Relaxed structures from a DFT study of interstitial K at the Frank partial of interstitial type in Si (Fd-3m)

They can include metastable forms and reference structures, such as a clean host or a free molecule. Learned potentials proposed many of the starting structures, and made any amorphous part.

The defect in the dipole's cell (KSi624, charge +1), relaxed in r2SCAN:
625
Lattice="20.0514 -20.3168 -0.0005 20.2121 20.3168 -0.0013 0 0 15.3992" pbc="T T T"
Si 25.354 -12.422 0.019
Si 18.659 -9.753 0.016
Si 20.908 -9.009 0.039
Si 14.137 -6.761 0.038
Si 27.843 3.051 0.016
Si 23.325 5.933 0.049
Si 18.8 9.019 0.036
Si 21.045 9.775 0.009
Si 14.336 12.391 0.031
Si 25.365 -10.085 0.057
Si 27.649 -9.577 0.102
Si 27.654 -7.206 0.104
Si 29.952 -6.78 0.053
Si 20.934 -6.656 0.082
Si 23.218 -5.969 0.108
Si 16.373 -5.897 0.065
Si 29.94 -4.444 0.069
Si 23.245 -3.582 0.146
Si 16.382 -3.519 0.117
Si 11.799 -2.809 0.117
Si 18.659 -2.739 0.129
Si 21.04 2.754 0.121
Si 23.316 3.547 0.104
Si 16.457 3.597 0.137
Si 16.501 5.973 0.098
Si 9.783 6.539 0.134
Si 18.777 6.667 0.073
Si 12.051 7.108 0.12
Si 12.051 9.482 0.102
Si 14.326 10.044 0.062
Si 25.528 -2.841 0.155
Si 18.711 -0.367 0.195
Si 20.985 0.379 0.198
Si 14.172 2.88 0.167
Si 9.761 4.146 0.177
Si 25.516 -0.39 0.295
Si 14.178 0.464 0.28
Si 11.915 -0.3 0.425
Si 27.679 0.659 0.5
Si 8.289 -1.338 1.469
Si 31.471 1.457 1.49
Si 6.001 -1.135 1.594
Si 33.726 1.16 1.609
K 29.659 -1.718 1.697
Si 33.638 -1.103 1.718
Si 5.948 1.125 1.652
Si 3.838 1.951 1.739
Si 37.81 1.982 1.739
Si 22.068 18.351 1.733
Si 19.741 -19.149 1.755
Si 17.562 -15.992 1.835
Si 13.103 -13.164 1.849
Si 6.377 -4.755 1.837
Si 8.498 -3.629 1.837
Si 35.766 -1.937 1.775
Si 31.229 3.755 1.794
Si 33.349 4.832 1.813
Si 22.117 16.011 1.833
Si 19.919 19.158 1.756
Si 24.117 -16.069 1.87
Si 19.757 -15.207 1.854
Si 26.442 -13.27 1.946
Si 19.754 -12.877 1.896
Si 15.285 -12.21 1.878
Si 21.989 -12.158 1.918
Si 15.283 -9.856 1.918
Si 10.814 -9.539 1.878
Si 17.511 -9.013 1.943
Si 10.856 -7.168 1.878
Si 33.315 -4.732 1.915
Si 35.609 -4.246 1.877
Si 26.675 3.827 1.917
Si 6.362 4.725 1.899
Si 26.682 6.205 1.909
Si 28.842 7.291 1.857
Si 22.194 9.041 1.937
Si 28.883 9.654 1.868
Si 24.418 9.911 1.911
Si 17.703 12.151 1.922
Si 24.425 12.265 1.879
Si 19.934 12.885 1.895
Si 26.608 13.24 1.858
Si 19.924 15.216 1.856
Si 28.743 -10.473 2.036
Si 22.007 -9.825 1.961
Si 24.286 -9.219 1.986
Si 31.009 -7.567 2.049
Si 24.305 -6.861 2.023
Si 17.523 -6.653 1.986
Si 12.982 -6.019 1.966
Si 19.785 -5.886 2.007
Si 12.967 -3.588 2.033
Si 19.808 -3.521 2.05
Si 15.23 -2.737 2.05
Si 24.482 2.783 2.042
Si 19.888 3.531 2.043
Si 19.919 5.895 2.001
Si 13.117 6.182 2.048
Si 22.178 6.679 1.976
Si 15.393 6.816 2.021
Si 8.697 7.468 2.044
Si 15.414 9.18 1.988
Si 17.686 9.815 1.959
Si 10.967 10.383 2.036
Si 13.244 13.248 1.958
Si 26.627 -6.251 2.053
Si 28.74 -4.454 2.119
Si 26.509 -3.806 2.089
Si 22.094 -2.794 2.075
Si 22.12 -0.411 2.136
Si 17.572 0.419 2.126
Si 17.601 2.795 2.065
Si 10.795 3.142 2.136
Si 13.076 3.78 2.083
Si 15.306 -0.345 2.178
Si 24.384 0.361 2.202
Si 10.877 0.708 2.425
Si 28.556 0.942 2.901
Si 8.822 -0.072 3.332
Si 5.021 -1.921 3.541
Si 30.833 0.471 3.48
Si 32.355 -1.493 3.633
Si 2.864 -1.158 3.646
Si 7.149 1.591 3.571
Si 34.661 1.959 3.572
Si 20.754 -18.345 3.683
Si 36.813 -1.137 3.674
Si 2.839 1.153 3.663
Si 36.809 1.178 3.659
Si 28.016 3.146 3.722
Si 34.51 4.252 3.748
Si 30.066 4.362 3.74
Si 18.901 18.354 3.683
Si 20.83 -16.005 3.775
Si 23.047 -15.273 3.797
Si 16.47 -15.222 3.766
Si 23.076 -12.962 3.842
Si 16.433 -12.901 3.805
Si 18.644 -12.107 3.825
Si 11.973 -10.178 3.806
Si 14.134 -9.138 3.848
Si 9.707 -6.525 3.797
Si 5.172 -4.208 3.753
Si 9.724 -4.139 3.786
Si 32.208 -3.839 3.82
Si 7.446 3.872 3.821
Si 30.03 6.701 3.773
Si 32.167 7.792 3.78
Si 25.576 9.217 3.845
Si 27.739 10.279 3.806
Si 21.047 12.116 3.822
Si 27.781 12.639 3.788
Si 23.256 12.931 3.801
Si 16.609 12.955 3.843
Si 16.626 15.27 3.804
Si 23.215 15.251 3.763
Si 18.842 16.012 3.776
Si 25.357 -12.417 3.872
Si 25.369 -10.078 3.913
Si 18.642 -9.771 3.867
Si 20.887 -9.039 3.89
Si 14.141 -6.754 3.888
Si 20.9 -6.697 3.93
Si 16.377 -5.894 3.916
Si 23.332 5.926 3.904
Si 16.5 5.973 3.949
Si 18.777 6.667 3.924
Si 25.556 6.83 3.876
Si 18.8 9.019 3.886
Si 21.045 9.775 3.861
Si 14.325 10.042 3.912
Si 14.334 12.388 3.879
Si 27.656 -9.568 3.964
Si 27.664 -7.194 3.999
Si 23.174 -6.043 3.951
Si 23.167 -3.686 3.999
Si 16.385 -3.517 3.968
Si 11.799 -2.811 3.969
Si 18.662 -2.74 3.981
Si 18.709 -0.369 4.044
Si 20.982 0.378 4.05
Si 21.042 2.751 3.972
Si 14.171 2.881 4.017
Si 23.318 3.543 3.956
Si 16.456 3.597 3.988
Si 9.76 4.146 4.027
Si 9.782 6.539 3.985
Si 12.05 7.107 3.971
Si 12.05 9.48 3.961
Si 29.955 -6.72 4.052
Si 29.948 -4.358 4.122
Si 25.427 -3.017 4.056
Si 14.177 0.464 4.13
Si 25.363 -0.644 4.163
Si 11.914 -0.301 4.275
Si 27.627 -0.377 4.476
Si 8.289 -1.337 5.319
Si 6.001 -1.134 5.443
Si 33.666 -1.094 5.522
Si 5.948 1.125 5.501
Si 33.729 1.173 5.503
Si 31.474 1.519 5.459
Si 19.744 -19.147 5.605
Si 35.785 -1.941 5.584
Si 3.838 1.952 5.588
Si 37.813 1.984 5.595
Si 22.068 18.353 5.58
Si 19.919 19.16 5.601
Si 24.117 -16.068 5.72
Si 17.561 -15.991 5.687
Si 19.756 -15.207 5.705
Si 13.1 -13.157 5.714
Si 19.754 -12.877 5.747
Si 15.282 -12.207 5.737
Si 10.813 -9.553 5.734
Si 10.856 -7.178 5.733
Si 6.377 -4.754 5.687
Si 35.598 -4.246 5.722
Si 8.498 -3.629 5.687
Si 31.2 3.798 5.697
Si 6.362 4.725 5.75
Si 33.337 4.843 5.69
Si 28.847 7.247 5.719
Si 28.886 9.623 5.73
Si 24.425 12.265 5.73
Si 19.932 12.886 5.743
Si 26.608 13.241 5.709
Si 19.923 15.217 5.703
Si 22.115 16.014 5.681
Si 26.443 -13.27 5.797
Si 21.989 -12.158 5.771
Si 15.281 -9.855 5.773
Si 22.006 -9.826 5.813
Si 24.283 -9.213 5.842
Si 17.508 -9.015 5.797
Si 17.52 -6.656 5.839
Si 12.98 -6.024 5.818
Si 33.299 -4.727 5.751
Si 26.793 3.555 5.775
Si 19.921 5.892 5.85
Si 26.747 6.031 5.765
Si 22.181 6.675 5.826
Si 22.195 9.038 5.787
Si 15.413 9.18 5.838
Si 17.685 9.816 5.808
Si 24.417 9.911 5.764
Si 17.701 12.152 5.769
Si 13.254 13.251 5.804
Si 28.747 -10.476 5.893
Si 31.036 -7.604 5.95
Si 24.296 -6.855 5.88
Si 26.58 -6.259 5.917
Si 19.78 -5.892 5.86
Si 12.967 -3.592 5.884
Si 19.8 -3.529 5.907
Si 22.083 -2.81 5.929
Si 15.229 -2.74 5.9
Si 24.506 2.721 5.851
Si 17.602 2.793 5.915
Si 19.89 3.528 5.892
Si 13.076 3.78 5.933
Si 13.116 6.183 5.9
Si 15.392 6.816 5.871
Si 8.697 7.466 5.897
Si 10.975 10.36 5.908
Si 26.596 -3.857 5.962
Si 22.103 -0.428 5.987
Si 15.306 -0.348 6.027
Si 17.571 0.418 5.976
Si 10.795 3.142 5.986
Si 28.892 -3.295 6.057
Si 24.366 0.324 6.054
Si 10.876 0.708 6.276
Si 28.853 -0.905 6.42
Si 8.821 -0.072 7.182
Si 30.857 0.109 7.203
Si 5.019 -1.919 7.389
Si 7.15 1.591 7.42
Si 34.689 1.961 7.442
Si 20.755 -18.345 7.534
Si 32.51 -1.578 7.465
Si 2.863 -1.156 7.495
Si 36.806 -1.143 7.511
Si 2.84 1.155 7.514
Si 36.828 1.171 7.519
Si 18.897 18.355 7.525
Si 20.831 -16.004 7.625
Si 23.048 -15.271 7.648
Si 16.477 -15.216 7.619
Si 9.706 -6.527 7.647
Si 5.17 -4.206 7.601
Si 9.723 -4.141 7.635
Si 29.959 4.217 7.641
Si 34.521 4.253 7.606
Si 29.983 6.602 7.647
Si 32.128 7.745 7.641
Si 27.78 12.634 7.637
Si 23.253 12.936 7.647
Si 16.626 15.272 7.649
Si 23.213 15.255 7.61
Si 18.842 16.013 7.622
Si 23.079 -12.96 7.693
Si 16.44 -12.896 7.658
Si 25.36 -12.412 7.723
Si 18.652 -12.097 7.677
Si 11.957 -10.211 7.662
Si 18.653 -9.758 7.719
Si 14.12 -9.154 7.701
Si 20.901 -9.018 7.742
Si 14.135 -6.765 7.741
Si 32.23 -3.875 7.684
Si 7.447 3.872 7.671
Si 23.344 5.905 7.741
Si 25.581 6.78 7.693
Si 18.8 9.018 7.733
Si 25.586 9.183 7.675
Si 21.044 9.776 7.706
Si 27.737 10.273 7.653
Si 21.046 12.117 7.669
Si 14.34 12.394 7.727
Si 16.614 12.956 7.694
Si 25.374 -10.072 7.765
Si 27.66 -9.555 7.812
Si 27.658 -7.176 7.838
Si 20.921 -6.668 7.783
Si 23.201 -5.988 7.807
Si 16.37 -5.9 7.768
Si 23.235 -3.612 7.849
Si 16.379 -3.522 7.821
Si 11.798 -2.812 7.818
Si 18.655 -2.744 7.835
Si 21.055 2.744 7.811
Si 27.924 2.806 7.76
Si 23.345 3.519 7.78
Si 16.456 3.596 7.835
Si 16.501 5.971 7.796
Si 9.783 6.538 7.836
Si 18.777 6.667 7.77
Si 12.053 7.101 7.83
Si 12.054 9.473 7.825
Si 14.326 10.046 7.761
Si 29.933 -6.637 7.865
Si 29.941 -4.255 7.938
Si 25.522 -2.912 7.887
Si 18.704 -0.372 7.897
Si 20.977 0.371 7.901
Si 14.172 2.876 7.864
Si 9.761 4.145 7.878
Si 25.523 -0.489 7.995
Si 14.177 0.46 7.978
Si 11.914 -0.303 8.125
Si 27.791 0.265 8.175
Si 8.285 -1.337 9.168
Si 31.378 1.366 9.204
Si 5.996 -1.134 9.294
Si 33.669 1.155 9.318
Si 33.73 -1.108 9.381
Si 5.949 1.125 9.35
Si 3.84 1.952 9.439
Si 37.825 1.983 9.449
Si 22.064 18.355 9.427
Si 19.914 19.159 9.448
Si 19.753 -19.148 9.459
Si 17.567 -15.992 9.537
Si 6.375 -4.753 9.534
Si 8.496 -3.629 9.536
Si 35.834 -1.948 9.451
Si 31.193 3.673 9.529
Si 33.313 4.8 9.535
Si 22.114 16.017 9.528
Si 24.119 -16.067 9.57
Si 19.761 -15.204 9.555
Si 26.446 -13.266 9.647
Si 13.086 -13.19 9.561
Si 19.76 -12.873 9.598
Si 15.271 -12.222 9.585
Si 21.994 -12.15 9.62
Si 15.277 -9.866 9.622
Si 10.809 -9.555 9.584
Si 17.507 -9.017 9.646
Si 10.854 -7.179 9.582
Si 33.322 -4.738 9.607
Si 35.615 -4.249 9.577
Si 6.364 4.727 9.599
Si 26.724 6.058 9.634
Si 28.833 7.248 9.575
Si 22.196 9.034 9.628
Si 28.883 9.623 9.579
Si 24.419 9.903 9.591
Si 17.708 12.151 9.617
Si 24.424 12.26 9.567
Si 19.936 12.886 9.591
Si 26.605 13.242 9.553
Si 19.922 15.217 9.551
Si 28.747 -10.467 9.739
Si 22.014 -9.816 9.663
Si 24.29 -9.196 9.69
Si 24.311 -6.832 9.728
Si 17.521 -6.657 9.689
Si 12.979 -6.025 9.668
Si 19.784 -5.886 9.71
Si 12.965 -3.592 9.734
Si 24.478 2.747 9.728
Si 19.893 3.527 9.731
Si 26.738 3.608 9.674
Si 19.922 5.892 9.693
Si 13.122 6.166 9.746
Si 22.183 6.67 9.66
Si 15.394 6.815 9.718
Si 8.7 7.472 9.746
Si 15.417 9.18 9.684
Si 17.687 9.815 9.656
Si 10.966 10.401 9.745
Si 13.254 13.249 9.653
Si 31.013 -7.538 9.769
Si 26.592 -6.221 9.759
Si 26.621 -3.811 9.804
Si 19.812 -3.523 9.753
Si 22.099 -2.794 9.775
Si 15.227 -2.74 9.751
Si 22.128 -0.416 9.829
Si 17.568 0.418 9.826
Si 17.603 2.793 9.76
Si 10.796 3.138 9.835
Si 13.079 3.77 9.781
Si 28.897 -3.176 9.878
Si 15.304 -0.348 9.879
Si 24.396 0.35 9.884
Si 10.876 0.706 10.124
Si 28.81 -0.727 10.203
Si 8.821 -0.073 11.03
Si 30.86 0.087 11.067
Si 5.012 -1.919 11.241
Si 32.525 -1.585 11.298
Si 2.854 -1.159 11.348
Si 7.149 1.589 11.271
Si 34.652 1.945 11.261
Si 20.765 -18.345 11.385
Si 5.169 -4.206 11.449
Si 36.829 -1.143 11.377
Si 2.846 1.152 11.364
Si 36.805 1.171 11.354
Si 34.517 4.238 11.448
Si 18.914 18.353 11.386
Si 20.837 -16.003 11.474
Si 23.052 -15.268 11.497
Si 16.473 -15.223 11.465
Si 23.083 -12.955 11.541
Si 16.437 -12.901 11.504
Si 18.65 -12.098 11.524
Si 11.958 -10.213 11.508
Si 14.121 -9.155 11.549
Si 9.704 -6.524 11.494
Si 9.721 -4.138 11.484
Si 32.24 -3.874 11.533
Si 7.447 3.87 11.52
Si 29.966 4.201 11.468
Si 29.989 6.592 11.484
Si 25.549 6.829 11.538
Si 32.128 7.741 11.485
Si 25.571 9.216 11.52
Si 27.732 10.284 11.497
Si 21.046 12.115 11.518
Si 27.777 12.643 11.483
Si 23.253 12.935 11.488
Si 16.62 12.951 11.54
Si 16.635 15.266 11.502
Si 23.212 15.254 11.455
Si 18.848 16.011 11.476
Si 25.363 -12.405 11.572
Si 25.378 -10.062 11.612
Si 18.654 -9.758 11.567
Si 20.903 -9.013 11.59
Si 14.137 -6.765 11.589
Si 20.926 -6.662 11.631
Si 16.373 -5.898 11.617
Si 27.895 2.86 11.632
Si 23.309 3.545 11.637
Si 23.326 5.927 11.593
Si 16.502 5.973 11.645
Si 18.779 6.666 11.618
Si 18.8 9.018 11.582
Si 12.059 9.458 11.639
Si 21.045 9.773 11.552
Si 14.329 10.04 11.608
Si 14.348 12.387 11.571
Si 27.664 -9.542 11.658
Si 27.661 -7.158 11.679
Si 29.925 -6.583 11.698
Si 23.206 -5.977 11.655
Si 23.243 -3.6 11.698
Si 16.383 -3.52 11.668
Si 25.527 -2.888 11.732
Si 11.797 -2.81 11.668
Si 18.661 -2.74 11.68
Si 18.712 -0.368 11.742
Si 20.986 0.38 11.742
Si 21.037 2.752 11.664
Si 14.174 2.877 11.716
Si 16.459 3.597 11.684
Si 9.76 4.142 11.726
Si 9.784 6.534 11.682
Si 12.055 7.091 11.662
Si 29.934 -4.168 11.774
Si 14.176 0.462 11.831
Si 25.515 -0.461 11.851
Si 11.914 -0.301 11.975
Si 27.762 0.333 12.038
Si 8.286 -1.336 13.017
Si 31.398 1.398 13.025
Si 5.998 -1.135 13.142
Si 33.721 -1.114 13.227
Si 5.95 1.125 13.203
Si 33.681 1.152 13.168
Si 19.748 -19.151 13.3
Si 35.828 -1.951 13.303
Si 3.84 1.95 13.29
Si 37.819 1.981 13.283
Si 22.062 18.35 13.288
Si 19.911 19.156 13.314
Si 24.117 -16.07 13.419
Si 17.571 -15.993 13.381
Si 19.764 -15.204 13.401
Si 13.09 -13.184 13.406
Si 19.761 -12.873 13.444
Si 15.275 -12.219 13.431
Si 10.811 -9.548 13.428
Si 10.855 -7.174 13.428
Si 6.374 -4.749 13.383
Si 35.615 -4.254 13.426
Si 8.496 -3.627 13.385
Si 31.196 3.699 13.369
Si 6.362 4.723 13.447
Si 33.321 4.807 13.378
Si 28.836 7.264 13.407
Si 28.883 9.635 13.418
Si 24.407 9.926 13.439
Si 24.419 12.276 13.416
Si 19.935 12.884 13.443
Si 26.604 13.247 13.402
Si 19.926 15.215 13.404
Si 22.119 16.01 13.381
Si 26.443 -13.272 13.493
Si 21.995 -12.149 13.468
Si 15.28 -9.863 13.47
Si 22.015 -9.814 13.511
Si 24.291 -9.193 13.538
Si 17.509 -9.014 13.494
Si 31.042 -7.619 13.532
Si 17.525 -6.654 13.537
Si 12.98 -6.023 13.515
Si 33.32 -4.745 13.457
Si 26.687 3.715 13.484
Si 19.917 5.894 13.547
Si 26.7 6.131 13.465
Si 22.174 6.678 13.518
Si 22.191 9.042 13.482
Si 15.416 9.18 13.536
Si 17.688 9.814 13.507
Si 17.704 12.15 13.471
Si 13.264 13.239 13.495
Si 28.745 -10.479 13.579
Si 24.311 -6.827 13.577
Si 26.592 -6.22 13.604
Si 19.788 -5.882 13.559
Si 26.618 -3.801 13.646
Si 12.966 -3.59 13.582
Si 19.813 -3.518 13.602
Si 22.1 -2.784 13.622
Si 15.229 -2.739 13.599
Si 17.601 2.795 13.614
Si 24.458 2.781 13.572
Si 19.888 3.53 13.589
Si 13.078 3.779 13.632
Si 13.119 6.18 13.597
Si 15.394 6.816 13.569
Si 8.697 7.464 13.591
Si 10.975 10.347 13.556
Si 28.883 -3.141 13.749
Si 22.121 -0.405 13.679
Si 15.308 -0.347 13.727
Si 17.574 0.419 13.674
Si 24.379 0.383 13.728
Si 10.796 3.141 13.685
Si 10.876 0.708 13.974
Si 28.79 -0.599 14.131
Si 8.821 -0.074 14.881
Si 30.895 0.168 14.907
Si 5.021 -1.921 15.091
Si 32.504 -1.584 15.143
Si 7.151 1.59 15.122
Si 34.677 1.954 15.099
Si 20.752 -18.347 15.232
Si 2.864 -1.159 15.198
Si 36.792 -1.144 15.243
Si 2.838 1.152 15.214
Si 36.82 1.17 15.197
Si 18.887 18.354 15.247
Si 20.829 -16.007 15.324
Si 23.046 -15.276 15.346
Si 16.486 -15.217 15.308
Si 16.444 -12.895 15.35
Si 7.566 -7.668 15.331
Si 9.706 -6.52 15.342
Si 5.171 -4.208 15.302
Si 9.722 -4.135 15.332
Si 34.533 4.247 15.287
Si 29.976 4.259 15.303
Si 29.992 6.633 15.324
Si 32.136 7.759 15.329
Si 27.734 10.293 15.342
Si 23.256 12.93 15.348
Si 23.215 15.25 15.312
Si 18.848 16.01 15.327
Si 23.075 -12.965 15.39
Si 18.656 -12.094 15.372
Si 11.96 -10.2 15.354
Si 14.124 -9.149 15.396
Si 32.222 -3.898 15.384
Si 7.447 3.872 15.37
Si 25.532 6.875 15.379
Si 25.563 9.247 15.365
Si 21.047 12.116 15.371
Si 16.612 12.954 15.395
Si 16.633 15.269 15.354
